Relaxed structures: Fm-3m Pt(100) on P63/mmc NiSb(0001)

5 cells of Pt(100) on 3 of NiSb(0001), with [001] along [11-20]; the film is strained by +3.4% and −0.5% in the plane and −2.1% along its normal. The learned potential PET-MAD placed the film on the substrate, for up to three pairs of terminations. DFT then relaxed up to 6 Å on each side of the interface, with the rest of the substrate held and the rest of the film rigid, and the same atoms of each slab alone.

The interface (Ni15Pt30Sb15), relaxed in r2SCAN+rVV10:
60
Lattice="3.9148 0 0 -1.9574 10.171 0 0 0 35.84" pbc="T T F"
Sb 1.958 1.128 6.613
Sb 0 4.518 6.613
Sb 1.958 7.908 6.613
Ni 1.959 3.389 7.83
Ni 0.002 6.779 7.83
Ni -1.956 10.17 7.83
Sb 0.002 2.261 9.024
Sb 1.96 5.651 9.024
Sb 0.002 9.041 9.024
Ni 1.956 3.389 10.37
Ni -0.001 6.779 10.37
Ni 1.956 10.17 10.37
Sb 1.957 1.13 11.616
Sb 0 4.521 11.616
Sb 1.957 7.911 11.616
Ni 0 0 12.892
Ni 1.957 3.39 12.892
Ni 0 6.781 12.892
Sb 1.96 5.654 14.117
Sb 0 2.242 14.204
Sb 0.004 9.081 14.216
Ni 0.008 0.017 15.441
Ni 1.955 3.387 15.378
Ni 0.002 6.764 15.361
Sb -0.011 4.567 16.702
Sb 1.952 7.778 16.775
Sb 1.949 1.159 17.202
Ni 1.946 3.645 17.82
Ni -0.005 6.776 17.919
Ni 1.952 9.918 17.863
Pt -0.003 4.594 19.427
Pt -0.009 8.918 19.422
Pt 1.95 6.771 19.529
Pt 1.954 2.563 19.906
Pt -0.001 0.763 19.958
Pt 1.952 4.812 21.515
Pt -0.004 6.747 21.463
Pt 1.957 8.694 21.538
Pt -0.004 2.818 21.731
Pt 1.958 0.546 21.75
Pt -0.007 4.801 23.536
Pt 1.955 6.754 23.494
Pt 0.004 8.709 23.537
Pt 0.003 0.629 23.556
Pt 1.953 2.718 23.55
Pt 1.957 0.65 25.443
Pt -0.001 2.684 25.443
Pt 1.957 4.718 25.443
Pt -0.001 6.752 25.443
Pt 1.957 8.786 25.443
Pt 0.001 0.648 27.362
Pt 1.959 2.682 27.362
Pt 0.001 4.716 27.362
Pt 1.959 6.751 27.362
Pt 0.001 8.785 27.362
Pt 1.96 0.648 29.233
Pt 0.002 2.683 29.233
Pt 1.96 4.717 29.233
Pt 0.002 6.751 29.233
Pt 1.96 8.785 29.233

The strained slab of Fm-3m Pt(100) alone (Pt30), relaxed in r2SCAN+rVV10:
30
Lattice="3.9148 0 0 -1.9574 10.171 0 0 0 23.04" pbc="T T F"
Pt 0.003 0.612 6.801
Pt 1.96 2.647 6.801
Pt 0.003 4.681 6.801
Pt 1.961 6.715 6.801
Pt 0.003 8.749 6.801
Pt 1.96 0.612 8.666
Pt 0.003 2.646 8.666
Pt 1.961 4.681 8.666
Pt 0.003 6.715 8.666
Pt 1.96 8.749 8.666
Pt 0.002 0.612 10.565
Pt 1.96 2.646 10.565
Pt 0.003 4.68 10.565
Pt 1.96 6.714 10.565
Pt 0.002 8.749 10.565
Pt 1.959 0.612 12.478
Pt 0.002 2.646 12.478
Pt 1.959 4.68 12.478
Pt 0.002 6.715 12.478
Pt 1.959 8.749 12.478
Pt 0.004 0.61 14.397
Pt 1.962 2.645 14.397
Pt 0.004 4.679 14.397
Pt 1.962 6.713 14.397
Pt 0.004 8.747 14.397
Pt 1.962 0.611 16.268
Pt 0.005 2.645 16.268
Pt 1.962 4.679 16.268
Pt 0.005 6.713 16.268
Pt 1.962 8.747 16.268

The interface (Ni15Pt30Sb15), relaxed in r2SCAN+rVV10:
60
Lattice="3.9148 0 0 -1.9574 10.171 0 0 0 36" pbc="T T F"
Ni 1.954 3.386 6.544
Ni -0.003 6.776 6.544
Ni 1.954 10.167 6.544
Sb 1.954 1.127 7.495
Sb -0.003 4.518 7.495
Sb 1.955 7.908 7.495
Ni 0.002 0 8.956
Ni 1.959 3.39 8.956
Ni 0.002 6.781 8.956
Sb 0.002 2.261 10.174
Sb 1.959 5.651 10.174
Sb 0.002 9.041 10.174
Ni 0 0 11.452
Ni 1.957 3.39 11.452
Ni 0 6.781 11.452
Sb 1.957 1.13 12.727
Sb 0 4.521 12.727
Sb 1.957 7.911 12.727
Ni 1.96 3.397 13.979
Ni 0.002 6.785 13.988
Ni 1.932 10.163 14.03
Sb 0.019 2.257 15.292
Sb 1.943 5.669 15.287
Sb -0.042 9.043 15.305
Ni 2.025 3.373 16.513
Ni -0.078 6.828 16.551
Ni 1.925 10.129 16.604
Sb 0.16 4.577 17.721
Sb 1.894 1.115 17.786
Sb 1.788 7.839 17.98
Pt 1.726 10.125 19.416
Pt -0.26 7.991 19.807
Pt 1.558 5.922 19.866
Pt 1.535 2.104 20.071
Pt -0.451 3.966 20.082
Pt -0.386 10.04 21.709
Pt 1.585 8.097 21.763
Pt 3.505 1.847 21.877
Pt -0.414 6.072 21.892
Pt 1.55 4.029 21.984
Pt -0.406 8.082 23.748
Pt 1.546 1.895 23.767
Pt -0.412 3.968 23.817
Pt 1.542 6.067 23.799
Pt 1.549 10.052 23.757
Pt 3.502 1.946 25.683
Pt 1.544 3.981 25.683
Pt -0.413 6.015 25.683
Pt 1.544 8.049 25.683
Pt -0.413 10.083 25.683
Pt 1.547 1.945 27.602
Pt -0.411 3.979 27.602
Pt 1.547 6.013 27.602
Pt -0.411 8.047 27.602
Pt 1.547 10.082 27.602
Pt 3.505 1.945 29.473
Pt 1.548 3.979 29.473
Pt -0.41 6.014 29.473
Pt 1.548 8.048 29.473
Pt -0.41 10.082 29.473
